Relaxed structures: Fm-3m Pt(110) on R3c Ag3AsS3(11-20)

5 cells of Pt(110) on 1 of Ag3AsS3(11-20), with [1-1-1] along [1-10-1]; the film is strained by +4.9% and −4.8% in the plane and −0.2% along its normal. The learned potential PET-MAD placed the film on the substrate, for up to three pairs of terminations. DFT then relaxed up to 6 Å on each side of the interface, with the rest of the substrate held and the rest of the film rigid, and the same atoms of each slab alone.

The interface (Ag30As10Pt45S30), relaxed in r2SCAN+rVV10:
115
Lattice="6.8511 0 0 -3.0532 7.9772 0 0 0 51.2" pbc="T T F"
S 1.017 4.064 6.573
S 5.815 0.233 7.052
Ag -1.056 2.794 7.147
Ag -0.698 5.55 7.34
Ag 0.678 7.84 8.292
As 2.194 4.741 8.393
S 3.59 2.913 8.492
As 0.295 0.805 8.758
S -1.448 6.929 9.115
Ag -1.381 3.795 9.883
S 1.023 4.209 10.327
S 5.685 0.377 10.473
Ag 3.119 1.812 10.654
Ag 0.36 6.391 11.253
Ag 3.535 6.383 11.656
Ag -0.125 1.601 12.269
S 4.467 4.244 12.324
S 2.37 0.349 12.45
Ag 2.184 3.764 13.044
S 2.108 6.998 13.982
As 3.847 0.886 14.109
As -1.105 4.875 14.109
S 0.209 3.009 14.235
Ag -2.768 7.753 15.173
S 4.269 4.338 15.767
S 2.568 0.255 15.893
Ag 1.774 5.59 15.949
Ag 1.636 2.394 16.561
Ag 5.061 2.394 17.013
Ag -1.651 5.59 17.626
S 5.993 0.255 17.681
S 0.843 4.338 17.807
Ag 0.657 7.753 18.401
S 3.634 3.009 19.339
As 0.422 0.886 19.466
As 2.321 4.875 19.466
S -1.318 6.998 19.592
Ag -1.242 3.764 20.53
S 5.795 0.349 21.124
Ag 3.301 1.601 21.306
S 1.041 4.244 21.251
Ag 0.109 6.383 21.918
Ag 3.535 6.383 22.37
Ag -0.125 1.601 22.983
S 4.467 4.244 23.038
S 2.37 0.349 23.165
Ag 2.184 3.764 23.758
S 2.108 6.998 24.696
As 3.847 0.886 24.823
As -1.105 4.875 24.823
S 0.209 3.009 24.949
Ag -2.768 7.753 25.888
S 4.269 4.338 26.481
S 2.568 0.255 26.608
Ag 1.774 5.59 26.663
Ag 1.565 2.322 27.39
Ag 5.293 2.34 27.542
Ag -1.652 5.843 28.191
S 0.785 4.365 28.477
S 5.56 0.216 28.692
Ag 3.277 1.165 29.695
S 3.978 3.53 29.899
As 2.328 5.069 29.998
S -1.364 7.318 30.127
As -0.075 0.74 30.521
S 1.012 4.114 31.635
Ag -0.813 5.726 32.017
S 2.454 7.49 32.154
Ag 2.01 1.801 32.263
Ag 4.284 3.574 32.314
Pt 4.53 1.05 33.548
Pt 3.752 6.22 33.569
Pt -0.308 2.777 33.83
Pt 1.772 4.439 33.757
Pt -0.825 7.656 33.889
Pt 4.21 3.633 34.999
Pt -0.579 5.259 34.985
Pt 2.113 2.022 35.105
Pt -0.063 0.465 35.16
Pt 1.571 6.82 35.154
Pt 1.943 4.429 36.434
Pt 4.049 6.048 36.419
Pt 4.513 1.27 36.455
Pt -0.213 2.883 36.528
Pt -0.659 7.624 36.568
Pt 4.346 3.679 37.812
Pt -0.356 5.246 37.841
Pt 0.1 0.47 37.882
Pt 2.238 2.074 37.858
Pt 1.791 6.828 37.873
Pt 4.637 1.267 39.24
Pt -0.084 2.863 39.24
Pt 2.046 4.458 39.24
Pt 4.175 6.054 39.24
Pt -0.546 7.649 39.24
Pt 0.149 0.47 40.602
Pt 2.278 2.066 40.602
Pt 4.408 3.661 40.602
Pt -0.313 5.257 40.602
Pt 1.817 6.852 40.602
Pt 4.642 1.269 41.967
Pt -0.079 2.864 41.967
Pt 2.051 4.459 41.967
Pt 4.181 6.055 41.967
Pt -0.541 7.65 41.967
Pt 0.155 0.469 43.481
Pt 2.284 2.065 43.481
Pt 4.414 3.66 43.481
Pt -0.307 5.255 43.481
Pt 1.823 6.851 43.481
Pt 4.647 1.267 44.627
Pt -0.075 2.863 44.627
Pt 2.055 4.458 44.627
Pt 4.185 6.054 44.627
Pt -0.536 7.649 44.627

The strained slab of Fm-3m Pt(110) alone (Pt45), relaxed in r2SCAN+rVV10:
45
Lattice="6.8511 0 0 -3.0532 7.9772 0 0 0 24" pbc="T T F"
Pt 4.988 1.325 6.636
Pt 0.267 2.921 6.636
Pt 2.396 4.516 6.636
Pt -2.325 6.112 6.636
Pt -0.195 7.707 6.636
Pt 0.452 0.524 7.766
Pt 2.582 2.12 7.766
Pt 4.711 3.715 7.765
Pt -0.01 5.31 7.766
Pt 2.12 6.906 7.766
Pt 4.796 1.306 9.288
Pt 0.074 2.901 9.288
Pt 2.204 4.497 9.288
Pt 4.334 6.092 9.288
Pt -0.387 7.688 9.288
Pt 0.235 0.505 10.613
Pt 2.365 2.101 10.613
Pt 4.495 3.696 10.613
Pt -0.226 5.292 10.613
Pt 1.903 6.887 10.613
Pt 4.69 1.306 12.001
Pt -0.031 2.901 12.001
Pt 2.099 4.497 12.001
Pt 4.229 6.092 12.001
Pt -0.493 7.688 12.001
Pt 0.202 0.509 13.363
Pt 2.332 2.105 13.363
Pt 4.462 3.7 13.363
Pt -0.26 5.295 13.363
Pt 1.87 6.891 13.363
Pt 4.696 1.307 14.728
Pt -0.025 2.903 14.728
Pt 2.104 4.498 14.728
Pt 4.234 6.094 14.728
Pt -0.487 7.689 14.728
Pt 0.208 0.508 16.242
Pt 2.338 2.103 16.242
Pt 4.468 3.699 16.242
Pt -0.254 5.294 16.242
Pt 1.876 6.89 16.242
Pt 4.7 1.306 17.388
Pt -0.021 2.902 17.388
Pt 2.109 4.497 17.388
Pt 4.238 6.092 17.388
Pt -0.483 7.688 17.388
